Relaxed structures: Pbam Ti9Se2(010) on Im-3m W(100)

2 cells of Ti9Se2(010) on 5 of W(100), with [001] along [02-1]; the film is strained by +3.9% and +1.8% in the plane and −2.6% along its normal. The learned potential PET-MAD placed the film on the substrate, for up to three pairs of terminations. DFT then relaxed up to 6 Å on each side of the interface, with the rest of the substrate held and the rest of the film rigid, and the same atoms of each slab alone.

The interface (8 Se, 36 Ti and 40 W atoms), relaxed in r2SCAN+rVV10:
84
Lattice="3.1589 6.3177 0 -6.3177 3.1589 0 0 0 40.32" pbc="T T F"
W -1.573 1.579 7.173
W -4.732 4.738 7.173
W -1.573 4.738 7.173
W 1.586 4.738 7.173
W -1.573 7.897 7.173
W -6.315 3.159 8.568
W -3.156 3.159 8.568
W 0.002 3.159 8.568
W -3.156 6.318 8.568
W 0.002 6.318 8.568
W -1.579 1.58 10.218
W -4.738 4.738 10.218
W -1.579 4.738 10.218
W 1.58 4.738 10.218
W -1.579 7.897 10.218
W 0 0 11.762
W -3.159 3.159 11.762
W 0 3.159 11.762
W -3.159 6.318 11.762
W 0 6.318 11.762
W -1.58 1.582 13.359
W -4.737 4.739 13.36
W -1.584 4.738 13.364
W 1.576 4.738 13.358
W -1.58 7.898 13.36
W -6.31 3.164 14.935
W -3.162 3.156 14.939
W 0.001 3.162 14.937
W -3.164 6.312 14.921
W 0.002 6.322 14.895
W 1.573 4.719 16.529
W -1.597 4.759 16.516
W -1.599 7.889 16.527
W -1.565 1.592 16.55
W -4.705 4.753 16.564
W 0.028 6.319 17.92
W -6.268 3.145 18.086
W -3.214 3.152 18.099
W -0.033 3.164 18.122
W -3.175 6.382 18.115
Ti 1.334 4.755 19.714
Ti -1.164 1.36 19.868
Ti -4.621 4.871 19.888
Se -1.769 3.953 19.966
Se -0.389 7.014 20.261
Ti -2.605 8.518 20.567
Ti -3.272 2.77 21.694
Ti -1.881 5.764 21.74
Ti -0.41 3.289 22.088
Ti 1.206 6.266 22.256
Ti -5.597 4.073 22.699
Ti -4.201 6.832 22.678
Ti -1.779 7.825 23.625
Ti -3.213 4.588 23.822
Ti -1.97 2.013 24.046
Ti -0.43 5.18 24.081
Ti 0.651 2.673 24.904
Ti 2.23 5.832 24.904
Se -1.764 3.879 25.846
Se -0.185 7.037 25.846
Ti -4.4 3.208 25.991
Ti -2.821 6.367 25.991
Ti -1.235 1.623 27.227
Ti 0.344 4.782 27.227
Se -4.923 5.458 27.375
Se -3.343 8.617 27.375
Ti -2.51 4.26 28.315
Ti -0.931 7.418 28.315
Ti -5.154 3.6 29.128
Ti -3.574 6.758 29.128
Ti -0.06 3.022 29.545
Ti 1.52 6.181 29.545
Ti -2.554 2.297 30.441
Ti -0.974 5.456 30.441
Ti -3.526 4.76 31.021
Ti -1.947 7.919 31.021
Ti -0.082 1.063 31.541
Ti 1.498 4.222 31.541
Ti -1.147 3.569 32.325
Ti 0.433 6.728 32.325
Ti -3.903 2.973 33.003
Ti -2.323 6.132 33.003
Se -4.898 5.444 33.257
Se -3.318 8.603 33.257

The strained slab of Pbam Ti9Se2(010) alone (8 Se and 36 Ti atoms), relaxed in r2SCAN+rVV10:
44
Lattice="3.1589 6.3177 0 -6.3177 3.1589 0 0 0 26.88" pbc="T T F"
Se -1.609 3.8 6.706
Se -0.03 6.959 6.706
Ti -0.625 1.333 7.075
Ti 0.954 4.492 7.074
Ti -4.149 5.07 7.599
Ti -2.57 8.228 7.599
Ti -3.16 2.601 8.473
Ti -1.58 5.76 8.473
Ti -0.346 3.169 9.105
Ti 1.234 6.328 9.105
Ti -5.691 3.866 9.492
Ti -4.112 7.025 9.492
Ti -3.249 4.62 10.384
Ti -1.67 7.779 10.384
Ti -1.998 2.021 10.913
Ti -0.419 5.18 10.913
Ti 0.612 2.694 11.732
Ti 2.192 5.853 11.732
Se -1.803 3.9 12.674
Se -0.223 7.058 12.674
Ti -4.438 3.229 12.819
Ti -2.859 6.388 12.819
Ti -1.274 1.644 14.055
Ti 0.306 4.803 14.055
Se -4.961 5.479 14.203
Se -3.382 8.638 14.203
Ti -2.549 4.281 15.142
Ti -0.969 7.44 15.142
Ti -5.192 3.621 15.955
Ti -3.613 6.78 15.955
Ti -0.098 3.043 16.373
Ti 1.481 6.202 16.373
Ti -2.592 2.318 17.269
Ti -1.013 5.477 17.269
Ti -3.565 4.781 17.849
Ti -1.985 7.94 17.849
Ti -0.12 1.084 18.369
Ti 1.459 4.243 18.369
Ti -1.185 3.59 19.153
Ti 0.394 6.749 19.153
Ti -3.941 2.994 19.831
Ti -2.362 6.153 19.831
Se -4.936 5.465 20.084
Se -3.357 8.624 20.084
